Relaxed surfaces of CaAl2O4 (P21/c)

Miller indices refer to the conventional cell with roughly a = 8.0 Å, b = 8.6 Å, c = 10.3 Å, beta = 94.8°. A slab's termination, or an adsorbate's site, needn't be the most stable one. Unless it was free, the lattice is the bulk crystal's, which may come from another functional.

A (032) slab (80 Al, 40 Ca and 160 O atoms), relaxed in r2SCAN with the first 86 atoms held:
280
Lattice="7.9374 0 0 2.6828 35.1981 0 0 0 27.1198" pbc="T T F"
O 10.046 29.956 11.575
O 1.669 4.131 11.746
O 4.757 30.596 11.719
O 3.46 21.797 11.829
O 4.114 5.417 11.936
O 2.012 7.139 11.938
O 2.886 12.9 11.859
O 3.353 24.689 11.851
O 3.907 27.711 11.914
O 2.522 1.406 11.972
O 2.116 10.148 12.015
O 2.028 15.61 11.99
O 3.333 18.835 11.982
O 8.959 20.354 12.025
O 3.369 33.273 12.104
O 8.145 23.474 12.514
O 7.81 1.195 12.593
O 5.499 2.714 12.636
O 6.804 5.939 12.628
O 6.716 11.401 12.603
O 6.31 20.143 12.646
O 6.82 14.41 12.68
O 4.718 16.132 12.682
O 7.607 29.036 12.704
O 5.946 8.649 12.759
O 8.161 32.058 12.767
O 8.054 34.95 12.789
O 7.163 17.418 12.872
O 6.757 26.151 12.899
O 9.406 26.791 13.042
Al 1.46 1.168 13.344
Al 6.196 1.217 13.285
Ca 7.829 3.965 13.306
Ca 8.493 12.818 13.275
Al 3.119 15.85 13.33
O 5.455 23.792 13.321
Ca 4.822 13.094 13.389
Al 6.321 15.95 13.377
Al 7.054 24.492 13.418
Al 3.083 27.369 13.423
Al 7.818 27.445 13.412
Al 3.852 24.48 13.528
Ca 6.164 30.766 13.52
Ca 3.562 3.918 13.6
Al 5.874 10.204 13.592
Al 1.908 7.238 13.708
Al 6.643 7.314 13.697
Al 2.672 10.192 13.702
Al 3.405 18.734 13.743
Ca 4.904 21.59 13.73
O 4.271 10.892 13.799
Al 6.607 18.834 13.79
Ca 9.17 21.866 13.845
Ca 9.834 30.719 13.814
Al 3.53 33.467 13.835
Al 8.265 33.516 13.776
O 8.257 7.893 14.077
O 2.969 8.532 14.221
O 2.563 17.266 14.248
O 4.355 34.932 14.331
O 1.564 2.626 14.353
O 2.119 5.648 14.416
O 5.008 18.552 14.438
O 2.906 20.274 14.44
O 3.78 26.035 14.361
O 3.416 14.541 14.474
O 3.01 23.283 14.517
O 2.922 28.745 14.492
O 4.227 31.97 14.484
O 9.853 33.489 14.527
O 1.58 11.21 14.606
O 6.357 1.411 15.016
O 8.705 14.33 15.095
O 6.393 15.849 15.138
O 7.698 19.074 15.13
O 7.61 24.536 15.105
O 7.204 33.278 15.148
O 5.818 6.973 15.206
O 7.714 27.545 15.182
O 5.612 29.267 15.184
O 6.373 9.995 15.269
O 6.266 12.887 15.29
O 6.84 21.784 15.261
O 4.969 4.088 15.401
O 8.057 30.553 15.374
O 7.617 4.728 15.544
O 6.03 24.603 7.399
O 8.556 10.356 7.569
O 8.273 23.23 7.564
O 8.997 32.132 7.599
O 7.94 20.362 7.798
O 6.371 5.74 7.927
O 6.2 11.746 7.928
O 6.707 17.511 7.863
O 9.083 29.151 7.873
Ca 7.361 30.565 7.876
O 7.783 35.102 7.86
O 6.104 2.811 7.979
O 6.038 8.73 7.969
Ca 6.404 22.007 7.961
Al 7.686 24.755 7.982
O 7.041 14.553 8.136
O 6.428 32.635 8.062
Al 6.874 10.184 8.214
O 5.28 19.948 8.217
O 6.501 28.268 8.167
Al 8.055 33.433 8.209
Ca 9.523 21.762 8.338
O 8.648 26.141 8.28
Al 6.125 1.145 8.439
Ca 4.66 4.458 8.432
Ca 5.08 13.469 8.417
Al 6.922 19.12 8.4
Ca 2.531 30.78 8.378
O 7.711 0.325 8.49
Ca 8.206 12.707 8.461
Al 8.225 27.817 8.527
Al 1.884 10.148 8.644
Ca 7.718 4.166 8.658
Al 7.375 16.163 8.661
Al 1.298 0.923 8.759
Al 6.399 7.259 8.75
Al 4.99 27.884 8.805
Al 3.905 19.24 8.851
Al 5.233 24.684 8.889
Al 2.767 16.277 9.111
O 9.08 16.644 9.056
Al 5.277 33.244 9.129
O 3.876 17.56 9.196
O 1.376 2.518 9.335
O 2.571 8.703 9.261
O 4.583 26.282 9.276
O 5.1 34.974 9.263
Al 1.694 7.248 9.373
O 2.404 11.595 9.373
O 4.274 23.357 9.416
O 3.974 29.095 9.43
O 2.44 5.725 9.484
O 3.175 14.664 9.456
O 3.832 32.352 9.51
O 7.991 7.451 9.591
O 2.711 20.174 9.602
O 6.854 24.595 9.925
O 7.354 10.438 10.008
O 8.375 33.484 10.06
O 3.884 3.083 10.205
O 5.396 7.014 10.204
O 7.112 18.971 10.229
O 9.53 23.445 10.179
O 5.923 1.242 10.264
O 7.157 21.817 10.28
O 8.42 27.839 10.307
O 7.673 30.657 10.267
O 6.828 16.039 10.397
O 6.348 4.272 10.47
O 5.841 13.101 10.505
O 8.535 13.646 10.602
Ca 9.589 25.978 10.663
Al 2.303 2.75 10.826
Al 3.228 23.231 10.816
Al 7.867 23.315 10.756
Ca 10.079 34.724 10.809
Ca 4.072 0.036 10.883
Al 5.474 2.813 10.876
O 4.591 10.65 10.893
Al 6.163 11.411 10.869
Al 2.215 14.205 10.915
Al 6.971 14.37 10.923
O 5.956 32.94 10.913
Al 3.005 11.365 11.02
Al 7.643 32.217 11.012
Ca 5.357 17.642 11.096
Ca 4.086 8.489 11.22
Al 7.358 20.393 11.248
Al 3.691 29.309 11.171
Al 8.425 29.355 11.164
Al 4.335 32.172 11.184
Al 2.537 5.563 11.267
Al 5.719 5.696 11.296
Ca 8.703 17.481 11.253
Al 2.642 20.325 11.366
Ca 5.255 25.995 11.404
Ca 8.1 8.886 11.515
Ca 9.563 25.798 15.605
Ca 4.471 8.689 15.716
Al 7.084 14.359 15.754
Al 4.007 28.988 15.824
Al 5.391 2.512 15.935
Al 6.035 5.375 15.949
Al 2.368 14.291 15.872
Ca 8.96 17.203 15.867
Ca 5.64 26.195 15.9
Al 7.188 29.121 15.852
Al 1.301 5.329 15.956
Ca 4.369 17.041 16.024
Al 2.083 2.467 16.108
Al 6.721 23.318 16.1
O 3.769 1.744 16.207
Al 2.755 20.313 16.197
Al 7.511 20.478 16.205
O 5.135 24.034 16.227
Al 4.252 31.871 16.244
Ca 5.653 34.647 16.237
Al 6.498 11.453 16.304
Al 3.563 23.273 16.251
Al 7.423 31.934 16.294
Ca 10.267 35.158 16.311
Al 1.859 11.369 16.364
Ca 8.074 8.706 16.457
O 9.128 21.038 16.518
O 3.885 21.582 16.614
O 3.378 30.411 16.649
O 2.898 18.644 16.722
O 1.306 6.844 16.813
O 2.569 12.867 16.84
O 2.053 4.027 16.853
O 8.133 11.238 16.941
O 2.614 15.713 16.891
O 4.33 27.67 16.916
O 5.842 31.601 16.915
O 3.803 33.442 16.856
O 1.351 1.2 17.06
O 2.372 24.246 17.112
O 2.872 10.089 17.195
O 7.015 14.51 17.518
O 9.673 27.233 17.529
O 5.894 2.332 17.61
O 7.286 28.959 17.635
O 5.752 5.589 17.69
O 5.452 11.327 17.704
O 6.551 20.02 17.664
O 7.322 23.089 17.747
Al 8.032 27.436 17.746
O 5.143 8.402 17.844
O 8.35 32.166 17.785
O 5.85 17.124 17.924
O 7.155 25.981 17.859
O 7.308 34.908 17.856
Al 4.449 1.44 17.991
Al 6.959 18.407 18.008
O 8.584 18.04 18.064
Al 4.493 10 18.231
Al 4.736 6.799 18.315
Al 5.821 15.444 18.269
Al 3.327 27.425 18.37
Al 8.427 33.761 18.361
Al 2.351 18.521 18.458
Al 7.841 24.536 18.476
Ca 9.945 30.517 18.461
Al 1.501 6.867 18.593
O 9.952 34.359 18.63
Ca 7.195 3.904 18.742
Al 2.804 15.564 18.72
Ca 4.646 21.215 18.703
Ca 9.457 21.976 18.659
Ca 5.066 30.226 18.688
Al 3.601 33.539 18.681
O 1.078 8.542 18.84
Ca 8.141 12.922 18.782
Al 1.671 1.25 18.911
O 4.446 14.736 18.902
Al 2.852 24.5 18.906
O 3.225 6.416 18.953
O 2.685 20.13 18.983
O 3.298 2.049 19.058
Al 2.04 9.928 19.138
O 3.622 31.873 19.14
Ca 2.364 4.119 19.243
O 0.643 5.533 19.247
Ca 3.322 12.676 19.159
O 3.526 22.938 19.192
O 3.688 25.953 19.151
O 3.355 28.943 19.193
O 1.786 14.322 19.322
O 3.018 17.173 19.257
O 4.626 34.78 19.26
O 0.728 2.552 19.521
O 1.453 11.453 19.556
O 9.108 24.327 19.551
O 3.695 10.08 19.721

A (212) slab (64 Al, 32 Ca and 128 O atoms), relaxed in r2SCAN with the first 90 atoms held:
224
Lattice="13.5185 0 0 -5.1855 18.2281 0 0 0 26.1407" pbc="T T F"
Al 10.232 10.801 10.933
O -4.181 17.33 10.922
O 2.144 7.482 10.975
O 0.074 2.991 11.098
O 9.574 9.155 11.052
Al 3.701 10.396 11.053
O 0.507 11.263 11.122
O 0.222 18.175 11.085
Al 5.415 15.482 11.288
Al 12.27 1.889 11.427
O 3.933 12.114 11.444
Al -1.572 15.09 11.446
Ca 11.436 5.039 11.529
Ca 7.137 9.355 11.55
Ca 2.971 0.1 11.599
Ca 9.396 0.497 11.572
Al 5.841 1.573 11.612
Al 5.639 12.494 11.692
Ca 2.085 13.57 11.732
Ca 8.509 13.966 11.705
Ca 4.343 4.712 11.754
Ca 0.044 9.028 11.775
O 7.547 1.953 11.86
Al -0.789 12.178 11.877
Al 7.867 17.205 11.858
Al 0.88 16.813 12.016
O 10.973 2.803 12.182
O -2.112 11.076 12.206
O 6.072 14.12 12.219
Al 7.78 3.671 12.251
O 1.906 4.912 12.252
O 9.336 6.585 12.329
Al 1.248 3.266 12.371
O -3.043 14.965 12.382
O 12.677 0.56 12.49
O 2.606 2.17 12.51
Al 2.918 7.849 12.529
Al 10.007 8.211 12.476
O 3.325 9.55 12.533
O 4.673 16.569 12.452
O -0.478 15.869 12.589
O 6.311 11.313 12.82
O 6.309 4.352 12.905
O -1.805 8.068 12.908
O 4.24 6.781 12.957
O 5.171 1.592 13.235
O 8.099 16.103 13.233
O 2.054 17.39 13.183
O -0.016 12.858 13.321
O 8.874 3.773 13.63
O 6.773 8.303 13.552
O 2.97 14.621 13.608
Al 3.377 16.323 13.612
O -1.197 5.384 13.651
O 1.621 7.603 13.689
Al -3.713 15.961 13.665
Al 10.232 2.678 13.77
O 9.337 9.207 13.759
O -3.041 17.587 13.812
O 9.574 1.032 13.889
Al 3.701 2.272 13.89
O 0.222 10.052 13.922
O 8.407 13.096 13.935
O 0.507 3.14 13.959
Al 5.415 7.359 14.125
O 3.933 3.99 14.28
Al -1.572 6.966 14.283
Al 7.084 11.993 14.264
Ca 7.137 1.232 14.387
Ca -2.215 10.205 14.436
Ca 4.21 10.602 14.409
Al 0.655 11.677 14.448
Ca 6.251 15.144 14.365
Al 5.639 4.371 14.529
Ca 8.509 5.843 14.542
Ca 0.044 0.904 14.612
Ca 2.085 5.446 14.569
Ca -0.843 14.816 14.591
Al -0.789 4.055 14.713
Al 7.867 9.082 14.695
O 2.362 12.058 14.697
Al 0.88 8.689 14.853
O 11.406 2.952 15.043
O 5.788 12.908 15.019
O 6.072 5.996 15.056
Al 2.594 13.776 15.087
O -3.28 15.016 15.089
O 10.476 6.841 15.219
Al 9.581 13.37 15.208
O 4.151 16.689 15.166
O 9.991 0.764 7.682
O 5.03 3.244 7.822
O -1.444 6.423 7.79
O 1.34 2.093 7.854
Al 2.162 0.664 8.012
O 5.089 11.179 7.958
O 8.476 12.714 8.049
O 6.508 15.077 7.993
O -0.592 14.505 8.119
O -3.671 17.323 8.098
O 7.698 6.18 8.155
O 2.001 15.611 8.216
O 6.607 0.749 8.28
O 0.187 11.042 8.253
O 5.353 8.123 8.379
Al 1.031 14.2 8.425
Al 7.951 14.313 8.375
O 3.831 0.601 8.497
Al 8.357 0.739 8.502
Al 10.957 5.396 8.512
Ca 4.885 13.213 8.544
Al 5.185 1.701 8.635
O 11.25 3.711 8.551
O 1.44 6.602 8.631
Ca 7.305 4.026 8.735
Ca 6.007 17.235 8.662
Al 10.477 2.12 8.773
Ca 8.91 8.252 8.848
Al 5.719 9.836 8.779
Ca -2.375 13.289 8.809
Ca -0.098 16.875 8.799
Ca 0.437 3.678 8.867
Al -0.227 6.936 8.941
Ca 3.039 8.105 8.891
Al -1.015 10.101 8.943
Al 6.306 6.808 9.025
Al 4.238 4.148 9.056
O 7.522 10.032 9.066
O 8.764 2.334 9.179
O -2.481 10.874 9.322
O 1.895 13.011 9.311
Al 7.842 11.74 9.357
O 9.263 14.838 9.407
Al 1.346 11.357 9.518
O 5.286 5.447 9.569
O -0.669 8.554 9.556
Al -3.552 16.436 9.573
O 3.56 17.626 9.618
O 2.551 10.145 9.749
Al 2.912 16 9.669
O 2.702 4.503 9.784
O 10.075 6.186 9.762
O 11.423 1.239 9.993
O 6.516 12.647 10.116
O 4.27 14.971 10.063
O -1.87 16.243 10.137
O 5.1 2.606 10.291
O -0.229 5.739 10.318
O 7.375 7.381 10.391
O 5.208 9.749 10.491
Al 1.611 5.808 10.575
O 8.966 11.938 10.741
O 6.746 16.457 10.717
O 8.094 4.542 10.808
Al 8.589 6.17 10.794
O -1.26 13.49 10.825
O 1.637 15.719 10.858
O 3.386 1.401 15.333
O 4.658 8.452 15.283
O 7.555 10.682 15.315
Al -2.295 18.001 15.346
O -0.451 7.715 15.424
O -2.671 12.233 15.4
Al 9.869 0.135 15.566
O 1.087 14.423 15.65
O -1.081 16.791 15.749
O 11.71 0.204 15.823
O 6.38 3.338 15.85
O 8.165 7.928 16.003
O -0.221 11.525 16.025
O 0.057 4.704 16.148
O 2.025 9.201 16.077
O 8.778 1.44 16.357
O 3.744 14.027 16.392
O -3.78 17.985 16.379
O 2.735 6.546 16.523
Al 3.383 8.171 16.472
O 6.194 0.496 16.572
Al 9.847 7.735 16.568
Al 4.949 12.814 16.623
O 6.964 15.618 16.585
O 10.55 9.334 16.734
O 4.4 11.16 16.83
Al -1.547 12.431 16.783
O 8.776 13.297 16.819
O 2.716 3.609 16.962
Al 7.242 1.795 17.085
O -1.228 14.139 17.075
Al -0.012 17.364 17.116
Al 7.309 14.071 17.197
Ca 3.255 16.066 17.249
Al 6.521 17.235 17.2
Ca 11.044 2.266 17.274
Ca 6.393 7.296 17.341
Ca 8.67 10.882 17.331
Ca -2.615 15.92 17.292
Ca 4.175 1.918 17.406
Al 1.004 3.823 17.368
Al 0.576 14.335 17.362
Al 6.295 4.243 17.506
Ca 0.288 6.936 17.478
O 4.855 17.57 17.51
Al 0.524 0.547 17.628
O 0.231 2.233 17.59
Al 3.123 5.204 17.639
O 7.65 5.343 17.644
Ca 1.41 10.958 17.597
Al 5.264 9.972 17.716
Al -1.657 9.859 17.765
O 0.942 16.048 17.762
O 4.873 5.194 17.86
O 4.294 8.561 17.925
O 6.108 13.129 17.888
O 9.966 6.848 18.042
O 6.887 9.667 18.022
O -1.403 17.991 17.986
Al 9.318 5.28 18.129
O -0.213 9.095 18.148
O -2.181 11.457 18.092
O 1.206 12.992 18.182
O 6.451 2.699 18.319
O 10.14 3.85 18.287
O 7.738 17.748 18.351
O 1.49 5.179 18.459

A (014) slab (80 Al, 40 Ca and 160 O atoms), relaxed in r2SCAN with the first 106 atoms held:
280
Lattice="7.9374 0 0 0.8943 35.9075 0 0 0 27.4395" pbc="T T F"
Al 1.778 19.713 11.446
O 2.522 31.618 11.422
Al 0.4 1.263 11.54
Al 5.136 1.309 11.479
O 2.929 3.851 11.481
O 1.544 13.549 11.547
O 3.667 26.285 11.506
O 6.723 0.582 11.67
Ca 3.481 12.014 11.695
Ca 3.928 29.824 11.652
O 0.775 5.755 11.813
O 5.052 17.949 11.845
O 1.672 23.815 11.827
Ca 7.599 29.547 11.763
Ca 7.152 12.186 11.939
O 4.075 0.024 12.012
O 7.81 31.899 12.014
Al 1.331 4.1 12.142
Al 4.532 4.205 12.106
O 4.924 10.205 12.315
O 1.117 16.294 12.308
O 5.821 28.062 12.268
O 1.564 34.152 12.279
Al 5.583 22.413 12.415
Al 0.847 22.418 12.492
Al 6.196 32.397 12.495
Al 1.46 32.403 12.572
O 5.032 2.614 12.679
O 1.225 8.704 12.672
O 5.479 20.663 12.708
O 1.222 26.754 12.719
Al 4.818 14.809 12.845
Al 1.617 14.704 12.881
Ca 6.935 6.723 13.048
O 2.074 18.885 12.975
O 7.17 22.917 12.973
O 1.097 0.959 13.142
O 5.374 13.153 13.173
Ca 7.382 25.269 13.224
O 5.371 31 13.16
Ca 2.668 6.895 13.292
O 7.363 18.326 13.317
Ca 3.115 24.991 13.334
O 4.605 5.359 13.44
Al 5.749 17.646 13.447
O 3.22 15.058 13.506
Al 1.013 17.599 13.508
O 3.376 28.53 13.481
Al 5.265 35.103 13.541
O 5.91 15.914 13.639
O 4.522 23.198 13.565
O 6.357 33.743 13.602
Al 2.064 35.171 13.628
O 8.176 11.241 13.8
Al 4.979 27.892 13.811
O 8.624 29.321 13.838
O 1.627 3.958 13.875
Al 5.136 9.557 13.931
O 2.929 12.098 13.933
Al 1.778 27.961 13.898
Al 0.4 9.51 13.992
O 1.544 21.797 14
O 3.667 34.533 13.959
Ca 3.034 2.164 14.105
O 6.723 8.83 14.123
Ca 3.481 20.261 14.148
Ca 6.704 1.887 14.215
O 0.775 14.003 14.266
O 5.052 26.197 14.297
O 1.672 32.063 14.279
Ca 7.152 20.433 14.391
O 6.916 4.239 14.467
O 4.075 8.271 14.465
Al 1.331 12.347 14.594
Al 4.532 12.452 14.559
O 4.927 0.402 14.721
O 0.67 6.492 14.732
O 4.924 18.452 14.768
O 1.117 24.542 14.76
Al 5.302 4.737 14.948
Al 0.847 30.666 14.944
Al 5.583 30.66 14.868
Al 0.566 4.743 15.024
O 5.032 10.862 15.132
O 1.225 16.951 15.124
O 5.479 28.911 15.16
O 1.222 35.001 15.171
Al 1.617 22.951 15.334
Al 4.818 23.056 15.298
O 2.074 27.132 15.427
O 7.17 31.164 15.425
Ca 6.935 14.97 15.501
O 4.477 3.34 15.613
O 1.097 9.207 15.595
O 5.374 21.401 15.626
Ca 2.668 15.142 15.745
Ca 7.382 33.516 15.677
O 7.363 26.573 15.77
Ca 3.115 33.239 15.787
O 2.482 0.871 15.933
O 4.605 13.607 15.892
Al 5.749 25.893 15.9
Al 4.371 7.443 15.994
O 3.22 23.305 15.959
Al 1.013 25.847 15.961
O 4.522 31.445 16.017
O 1.556 35.819 7.346
O 3.092 10.701 7.713
O 4.618 3.725 7.873
O 0.637 9.661 7.893
O 5.682 20.622 8.013
O 1.952 27.565 7.957
O 5.826 0.514 8.051
Al 5.122 5.388 8.054
O 6.706 5.956 8.078
Ca 2.6 8.489 8.212
Al 7.642 0.913 8.332
Al 6.973 15.903 8.333
O 6.755 17.586 8.315
Ca 7.901 26.235 8.342
Al 1.485 11.071 8.436
O 5.647 14.861 8.352
Al 5.699 35.042 8.358
Al 5.481 2.315 8.489
O 7.211 2.583 8.47
O 2.033 20.719 8.463
Ca 7.066 8.272 8.602
Al 5.685 18.981 8.585
Ca 3.527 25.971 8.571
Al 2.355 35.04 8.643
O 4.167 6.68 8.675
O 5.737 25.299 8.72
O 6.496 33.588 8.724
O 1.086 12.665 8.831
O 1.505 30.588 8.849
O 4.079 35.211 8.807
O 4.061 18.273 8.879
Ca 3.953 22.005 8.863
O 2.803 23.892 8.968
Al 1.42 28.862 8.974
O 3.942 32.193 9.014
Al 4.066 10.894 9.1
Al 2.726 19.335 9.143
Ca 7.737 21.22 9.131
O 7.566 28.425 9.055
Al 6.025 29.048 9.244
O 1.625 5.127 9.253
O 0.471 15.551 9.255
Ca 2.759 3.313 9.368
O 5.109 9.545 9.402
O 7.857 23.582 9.523
Al 5.552 32.268 9.517
O 1.766 33.621 9.498
Al 2.333 31.886 9.568
Ca 7.477 4.544 9.666
O 4.837 27.951 9.727
O 4.607 12.368 9.791
Al 5.376 13.971 9.815
O 0.707 0.434 9.871
O 4.631 1.961 9.944
O 1.068 7.895 9.891
Al 0.662 13.902 9.952
Al 6.273 24.231 10.016
O 1.348 25.892 10.009
O 5.983 30.595 9.956
Al 1.508 24.131 10.086
O 2.366 10.397 10.173
O 1.565 18.474 10.209
O 6.429 19.447 10.191
Al 1.733 6.378 10.435
Al 4.73 6.633 10.409
O 6.948 13.718 10.51
O 5.349 4.973 10.685
Ca 3.327 16.824 10.719
Ca 7.555 17.436 10.7
O 5.4 22.829 10.696
O 1.869 28.63 10.74
Ca 7.824 34.274 10.734
O 3.463 20.135 10.787
O 7.459 10.077 10.913
Al 1.118 9.313 10.992
Al 5.83 9.417 11.02
O 5.994 7.655 11.068
O 4.529 14.914 11.079
Al 5.267 26.815 11.07
O 5.563 33.121 11.075
Ca 3.631 34.204 11.065
O 3.226 6.882 11.186
Al 2.037 26.936 11.185
O 0.374 2.96 11.252
Al 5.12 19.626 11.321
O 6.382 25.499 11.281
O 0.732 21.064 11.408
O 5.416 6.092 16.031
Al 1.028 7.53 16.119
O 7.705 1.656 16.158
O 5.775 24.196 16.187
Al 4.112 0.22 16.254
O 2.923 20.274 16.254
Al 0.881 0.341 16.369
O 1.62 12.242 16.361
Al 8.256 17.739 16.419
Al 5.031 17.843 16.448
O 8.092 19.501 16.371
Ca 3.412 28.859 16.374
O 1.48 29.942 16.364
O 6.627 17.079 16.526
O 0.749 4.326 16.743
O 2.686 7.021 16.653
Ca 6.531 9.719 16.74
Ca 2.822 10.331 16.72
Ca 7.157 28.789 16.705
O 5.174 34.433 16.7
O 0.799 22.183 16.754
O 7.138 13.438 16.93
Al 1.419 20.522 17.03
Al 4.416 20.778 17.005
O 7.657 7.709 17.249
O 4.584 8.682 17.231
O 3.782 16.758 17.266
O 4.801 1.263 17.43
Al 7.813 2.924 17.423
Al 4.641 3.025 17.353
Al 5.487 13.254 17.488
O 5.081 19.261 17.548
O 1.518 25.195 17.496
O 1.06 32.468 17.483
Al 0.773 13.185 17.624
O 1.541 14.788 17.649
O 5.442 26.722 17.569
O 2.206 35.112 17.712
Ca 6.609 22.612 17.774
O 6.229 3.574 17.916
O 5.278 29.443 17.941
Al 1.491 30.795 17.923
Al 4.71 31.177 17.871
O 1.039 17.611 18.038
Ca 3.39 23.843 18.072
O 5.678 11.605 18.185
O 4.524 22.029 18.186
Al 1.018 34.016 18.195
Ca 6.349 5.936 18.308
Al 3.422 7.82 18.297
Al 2.083 16.262 18.34
O 3.101 30.87 18.425
O 7.415 34.639 18.384
O 3.346 3.264 18.472
Al 5.623 34.201 18.466
Ca 2.196 5.151 18.576
O 2.087 8.883 18.561
O 5.063 14.491 18.609
O 2.964 27.852 18.633
O 5.539 32.475 18.59
O 0.412 1.856 18.72
O 8.485 29.476 18.716
Ca 7.02 18.884 18.837
O 1.982 20.476 18.765
Al 4.688 28.023 18.796
Ca 2.622 1.185 18.868
Al 0.464 8.175 18.855
O 4.116 6.436 18.977
Al 4.664 16.085 19.004
O 6.876 24.573 18.97
Al 0.668 24.841 18.951
Ca 6.185 0.921 19.098
O 7.331 9.57 19.124
Al 7.114 11.253 19.107
O 0.502 12.295 19.088
Al 6.444 26.242 19.107
Al 1.344 28.021 19.082
Ca 3.549 18.667 19.228
O 0.467 6.534 19.426
O 7.381 21.2 19.361
Al 1.027 21.768 19.386
O 8.261 26.642 19.388
O 5.512 17.494 19.547
O 5.092 35.499 19.482
O 1.531 23.431 19.567
O 3.057 16.454 19.726
O 5.487 27.245 20.094
